Relaxed structures: Fm-3m LiBr(100) on Pm-3m BaSnO3(100)

5 cells of LiBr(100) on 4 of BaSnO3(100), with [031] along [010]; the film is strained by −4.2% and −4.2% in the plane and +3.2% along its normal. The learned potential PET-MAD placed the film on the substrate, for up to three pairs of terminations. DFT then relaxed up to 6 Å on each side of the interface, with the rest of the substrate held and the rest of the film rigid, and the same atoms of each slab alone.

The interface (20 Ba, 35 Br, 35 Li, 60 O and 20 Sn atoms), relaxed in r2SCAN+rVV10:
170
Lattice="8.2465 0 0 0 8.2465 0 0 0 51.84" pbc="T T F"
O 2.059 2.06 6.687
O 6.182 2.06 6.687
O 2.059 6.183 6.687
O 6.182 6.183 6.687
Ba 0.001 4.122 6.811
Ba 4.125 4.122 6.811
Ba 0.001 8.245 6.811
Ba 4.125 8.245 6.811
O 0 2.06 8.747
Sn 2.061 2.059 8.726
O 4.123 2.06 8.747
Sn 6.184 2.059 8.726
O 2.062 4.122 8.747
O 6.185 4.122 8.747
O 0 6.183 8.747
Sn 2.061 6.183 8.726
O 4.123 6.183 8.747
Sn 6.184 6.183 8.726
O 2.062 8.245 8.747
O 6.185 8.245 8.747
O 2.061 2.062 10.796
O 6.184 2.062 10.796
Ba 4.121 4.12 10.825
Ba 8.244 4.12 10.825
O 2.061 6.185 10.796
O 6.184 6.185 10.796
Ba 4.121 8.244 10.825
Ba 8.244 8.244 10.825
O 2.062 0 12.86
O 6.185 0 12.86
O 0 2.062 12.86
Sn 2.062 2.062 12.86
O 4.123 2.062 12.86
Sn 6.185 2.062 12.86
O 2.062 4.123 12.86
O 6.185 4.123 12.86
O 0 6.185 12.86
Sn 2.062 6.185 12.86
O 4.123 6.185 12.86
Sn 6.185 6.185 12.86
Ba 0 0 14.921
Ba 4.123 0 14.921
O 2.062 2.062 14.921
O 6.185 2.062 14.921
Ba 0 4.123 14.921
Ba 4.123 4.123 14.921
O 2.062 6.185 14.921
O 6.185 6.185 14.921
O 2.062 0 16.983
O 6.185 0 16.983
O 0 2.062 16.983
Sn 2.062 2.062 16.983
O 4.123 2.062 16.983
Sn 6.185 2.062 16.983
O 2.062 4.123 16.983
O 6.185 4.123 16.983
O 0 6.185 16.983
Sn 2.062 6.185 16.983
O 4.123 6.185 16.983
Sn 6.185 6.185 16.983
Ba 0 0 19.044
Ba 4.123 0 19.044
O 2.062 2.062 19.044
O 6.185 2.062 19.044
Ba 0 4.123 19.044
Ba 4.123 4.123 19.044
O 2.062 6.185 19.044
O 6.185 6.185 19.044
O 0.001 2.07 21.076
Sn 2.064 2.075 21.092
O 4.12 2.056 21.094
Sn 6.181 2.054 21.086
O 2.068 4.136 21.066
O 6.174 4.124 21.134
O 0.004 6.173 21.148
Sn 2.073 6.18 21.113
O 4.123 6.191 21.077
Sn 6.176 6.183 21.113
O 2.064 8.245 21.145
O 6.189 8.233 21.062
O 6.172 1.961 23.114
O 2.057 2.177 23.135
Ba 8.233 8.242 23.092
Ba 4.146 4.131 23.177
Ba 8.245 4.134 23.192
O 2.176 6.126 23.216
O 6.084 6.225 23.199
Ba 4.126 8.233 23.21
O 6.219 4.062 24.999
O 8.233 1.93 25.093
Sn 6.162 2.037 25.136
O 4.109 2.074 25.071
O 0.011 6.327 25.085
O 1.958 0.069 25.157
Sn 2.065 2.101 25.151
Sn 6.208 6.129 25.27
Sn 2.064 6.224 25.265
O 6.342 8.239 25.265
O 1.798 4.121 25.448
O 4.125 6.166 25.504
Li 8.224 0.07 26.125
Li 0.957 4.17 27.285
Li 4.17 6.165 27.561
Br 6.609 5.467 27.86
Br 1.701 6.688 27.909
Br 4.928 0.401 28.244
Br 0.108 1.932 28.23
Br 3.413 3.604 28.293
Li 2.61 1.198 28.694
Li 5.799 2.786 28.659
Li 5.09 0.26 30.885
Li 3.313 3.695 30.994
Br 0.854 4.457 31.126
Br 4.19 6.107 31.117
Br 7.532 7.749 31.148
Br 2.554 1.13 31.187
Li 0.078 1.968 31.153
Br 5.848 2.835 31.154
Li 6.672 5.355 31.369
Li 1.708 6.864 31.382
Br 5.02 0.331 33.979
Li 2.546 1.155 33.979
Br 0.072 1.98 33.979
Li 5.844 2.804 33.979
Br 3.37 3.629 33.979
Li 0.896 4.454 33.979
Br 6.669 5.279 33.979
Li 4.195 6.103 33.979
Br 1.721 6.928 33.979
Li 7.494 7.752 33.979
Li 5.02 0.331 36.788
Br 2.546 1.155 36.788
Li 0.072 1.98 36.788
Br 5.844 2.804 36.788
Li 3.37 3.629 36.788
Br 0.896 4.454 36.788
Li 6.669 5.279 36.788
Br 4.195 6.103 36.788
Li 1.721 6.928 36.788
Br 7.494 7.752 36.788
Br 5.02 0.331 39.597
Li 2.546 1.155 39.597
Br 0.072 1.98 39.597
Li 5.844 2.804 39.597
Br 3.37 3.629 39.597
Li 0.896 4.454 39.597
Br 6.669 5.279 39.597
Li 4.195 6.103 39.597
Br 1.721 6.928 39.597
Li 7.494 7.752 39.597
Br 2.541 1.153 42.347
Br 5.84 2.803 42.347
Br 0.892 4.452 42.347
Br 4.19 6.101 42.347
Br 7.489 7.751 42.347
Li 5.017 0.331 42.475
Li 0.069 1.981 42.475
Li 3.368 3.63 42.475
Li 6.666 5.279 42.475
Li 1.718 6.929 42.475
Li 2.555 1.153 44.944
Li 5.854 2.803 44.944
Li 0.906 4.452 44.944
Li 4.204 6.101 44.944
Li 7.503 7.75 44.944
Br 5.029 0.327 45.208
Br 0.081 1.976 45.208
Br 3.379 3.625 45.208
Br 6.678 5.275 45.208
Br 1.73 6.924 45.208

The strained slab of Fm-3m LiBr(100) alone (35 Br and 35 Li atoms), relaxed in r2SCAN+rVV10:
70
Lattice="8.2465 0 0 0 8.2465 0 0 0 30.24" pbc="T T F"
Br 5.028 0.328 6.692
Br 0.081 1.977 6.692
Br 3.38 3.628 6.694
Br 6.678 5.278 6.694
Br 1.729 6.926 6.696
Li 2.553 1.148 6.966
Li 5.855 2.804 6.968
Li 0.905 4.46 6.968
Li 4.207 6.103 6.97
Li 7.497 7.757 6.972
Li 5.027 0.331 9.434
Li 0.08 1.98 9.427
Li 3.38 3.629 9.419
Li 6.679 5.279 9.433
Li 1.731 6.928 9.437
Br 2.554 1.154 9.561
Br 5.853 2.803 9.562
Br 0.906 4.451 9.564
Br 4.205 6.1 9.565
Br 7.501 7.751 9.563
Br 5.026 0.331 12.32
Li 2.552 1.156 12.32
Br 0.078 1.98 12.32
Li 5.851 2.805 12.32
Br 3.377 3.63 12.32
Li 0.903 4.454 12.32
Br 6.675 5.279 12.32
Li 4.201 6.104 12.32
Br 1.727 6.928 12.32
Li 7.5 7.753 12.32
Li 5.026 0.331 15.129
Br 2.552 1.156 15.129
Li 0.078 1.98 15.129
Br 5.851 2.805 15.129
Li 3.377 3.63 15.129
Br 0.903 4.454 15.129
Li 6.675 5.279 15.129
Br 4.201 6.104 15.129
Li 1.727 6.928 15.129
Br 7.5 7.753 15.129
Br 5.026 0.331 17.938
Li 2.552 1.156 17.938
Br 0.078 1.98 17.938
Li 5.851 2.805 17.938
Br 3.377 3.63 17.938
Li 0.903 4.454 17.938
Br 6.675 5.279 17.938
Li 4.201 6.104 17.938
Br 1.727 6.928 17.938
Li 7.5 7.753 17.938
Br 2.547 1.154 20.688
Br 5.846 2.803 20.688
Br 0.898 4.452 20.688
Br 4.197 6.102 20.688
Br 7.495 7.751 20.688
Li 5.023 0.332 20.816
Li 0.075 1.981 20.816
Li 3.374 3.63 20.816
Li 6.673 5.28 20.816
Li 1.725 6.929 20.816
Li 2.561 1.154 23.285
Li 5.86 2.803 23.285
Li 0.912 4.452 23.285
Li 4.211 6.102 23.285
Li 7.509 7.751 23.285
Br 5.035 0.327 23.549
Br 0.087 1.976 23.549
Br 3.386 3.626 23.549
Br 6.684 5.275 23.549
Br 1.736 6.924 23.549

The interface (20 Ba, 35 Br, 35 Li, 60 O and 20 Sn atoms), relaxed in r2SCAN+rVV10:
170
Lattice="8.2465 0 0 0 8.2465 0 0 0 51.84" pbc="T T F"
Sn 2.06 2.06 6.637
O 4.122 2.059 6.619
Sn 6.183 2.06 6.637
O 8.245 2.059 6.619
O 2.064 4.122 6.619
O 6.187 4.122 6.619
Sn 2.06 6.184 6.637
O 4.122 6.182 6.619
Sn 6.183 6.184 6.637
O 8.245 6.182 6.619
O 2.064 8.245 6.619
O 6.187 8.245 6.619
Ba 4.122 4.12 8.61
Ba 8.245 4.12 8.61
Ba 4.122 8.243 8.61
Ba 8.245 8.243 8.61
O 2.062 2.061 8.663
O 6.185 2.061 8.663
O 2.062 6.184 8.663
O 6.185 6.184 8.663
O 0.001 2.061 10.719
Sn 2.062 2.06 10.725
O 4.124 2.061 10.719
Sn 6.186 2.06 10.725
O 2.064 4.122 10.72
O 6.187 4.122 10.72
O 0.001 6.184 10.719
Sn 2.062 6.183 10.725
O 4.124 6.184 10.719
Sn 6.186 6.183 10.725
O 2.064 8.245 10.72
O 6.187 8.245 10.72
Ba 0 0 12.78
Ba 4.123 0 12.78
O 2.062 2.062 12.78
O 6.185 2.062 12.78
Ba 0 4.123 12.78
Ba 4.123 4.123 12.78
O 2.062 6.185 12.78
O 6.185 6.185 12.78
O 2.062 0 14.841
O 6.185 0 14.841
O 0 2.062 14.841
Sn 2.062 2.062 14.841
O 4.123 2.062 14.841
Sn 6.185 2.062 14.841
O 2.062 4.123 14.841
O 6.185 4.123 14.841
O 0 6.185 14.841
Sn 2.062 6.185 14.841
O 4.123 6.185 14.841
Sn 6.185 6.185 14.841
Ba 0 0 16.903
Ba 4.123 0 16.903
O 2.062 2.062 16.903
O 6.185 2.062 16.903
Ba 0 4.123 16.903
Ba 4.123 4.123 16.903
O 2.062 6.185 16.903
O 6.185 6.185 16.903
O 2.062 0 18.965
O 6.185 0 18.965
O 0 2.062 18.965
Sn 2.062 2.062 18.965
O 4.123 2.062 18.965
Sn 6.185 2.062 18.965
O 2.062 4.123 18.965
O 6.185 4.123 18.965
O 0 6.185 18.965
Sn 2.062 6.185 18.965
O 4.123 6.185 18.965
Sn 6.185 6.185 18.965
Ba 0.007 0.008 21.005
Ba 4.115 0.007 21.005
O 2.061 2.061 21.031
O 6.185 2.062 21.028
Ba 0.008 4.116 21.005
Ba 4.116 4.116 21.005
O 2.061 6.185 21.028
O 6.186 6.185 21.007
O 6.18 0.003 23.042
O 6.191 4.121 23.043
O 0.003 6.191 23.044
O 4.121 6.179 23.041
O 2.062 0.016 23.106
O 0.016 2.061 23.107
Sn 2.062 2.061 23.136
O 4.107 2.063 23.104
Sn 6.185 2.062 23.101
O 2.06 4.106 23.105
Sn 2.062 6.184 23.101
Sn 6.185 6.186 23.057
Ba 8.189 4.148 25.015
Ba 4.148 4.181 25.013
Ba 4.18 8.222 25.013
Ba 8.221 8.19 25.015
O 6.184 2.063 25.117
O 2.063 6.183 25.117
O 6.184 6.187 25.078
O 2.063 2.059 25.25
Li 2.063 2.056 27.058
Br 4.525 1.163 28.296
Br 7.878 2.875 28.29
Br 2.931 4.469 28.293
Br 1.219 7.822 28.293
Br 6.2 6.139 28.414
Li 6.984 0.414 28.68
Li 5.418 3.617 28.67
Li 0.474 5.366 28.678
Li 3.676 6.931 28.672
Li 6.199 6.14 31.107
Br 7.003 0.385 31.241
Li 4.484 1.195 31.173
Li 7.917 2.842 31.167
Br 5.398 3.651 31.238
Li 2.901 4.426 31.173
Br 0.444 5.34 31.24
Br 3.71 6.944 31.238
Li 1.254 7.859 31.173
Br 2.077 2.019 31.289
Li 7.025 0.369 34.048
Br 4.551 1.194 34.048
Li 2.077 2.018 34.048
Br 7.849 2.843 34.048
Li 5.375 3.668 34.048
Br 2.901 4.492 34.048
Li 0.427 5.317 34.048
Br 6.2 6.142 34.048
Li 3.726 6.966 34.048
Br 1.252 7.791 34.048
Br 7.025 0.369 36.857
Li 4.551 1.194 36.857
Br 2.077 2.018 36.857
Li 7.849 2.843 36.857
Br 5.375 3.668 36.857
Li 2.901 4.492 36.857
Br 0.427 5.317 36.857
Li 6.2 6.142 36.857
Br 3.726 6.966 36.857
Li 1.252 7.791 36.857
Li 7.025 0.369 39.666
Br 4.551 1.194 39.666
Li 2.077 2.018 39.666
Br 7.849 2.843 39.666
Li 5.375 3.668 39.666
Br 2.901 4.492 39.666
Li 0.427 5.317 39.666
Br 6.2 6.142 39.666
Li 3.726 6.966 39.666
Br 1.252 7.791 39.666
Br 7.02 0.367 42.417
Br 2.072 2.017 42.417
Br 5.371 3.666 42.417
Br 0.423 5.315 42.417
Br 3.721 6.965 42.417
Li 4.548 1.195 42.545
Li 7.847 2.844 42.545
Li 2.899 4.493 42.545
Li 6.198 6.143 42.545
Li 1.25 7.792 42.545
Li 7.034 0.367 45.013
Li 2.086 2.017 45.013
Li 5.385 3.666 45.013
Li 0.437 5.315 45.013
Li 3.736 6.965 45.013
Br 4.56 1.19 45.277
Br 7.858 2.839 45.277
Br 2.91 4.489 45.277
Br 6.209 6.138 45.277
Br 1.261 7.787 45.277
